Relaxed crystal structures

HfTi5N5 (C2/m), relaxed in LDA:
{"group": "C2/m", "cell": {"a": 9.46, "b": 4.244, "c": 5.97, "beta": 108.62}, "sites": [["Hf", "2a", 0, 0, 0], ["Ti", "2c", 0, 0, 0.5], ["Ti", "4i", 0.3231, 0, 0.6673], ["Ti", "4i", 0.3266, 0, 0.1582], ["N", "2b", 0, 0.5, 0], ["N", "4i", 0.1684, 0, 0.8288], ["N", "4i", 0.169, 0, 0.3412]]}
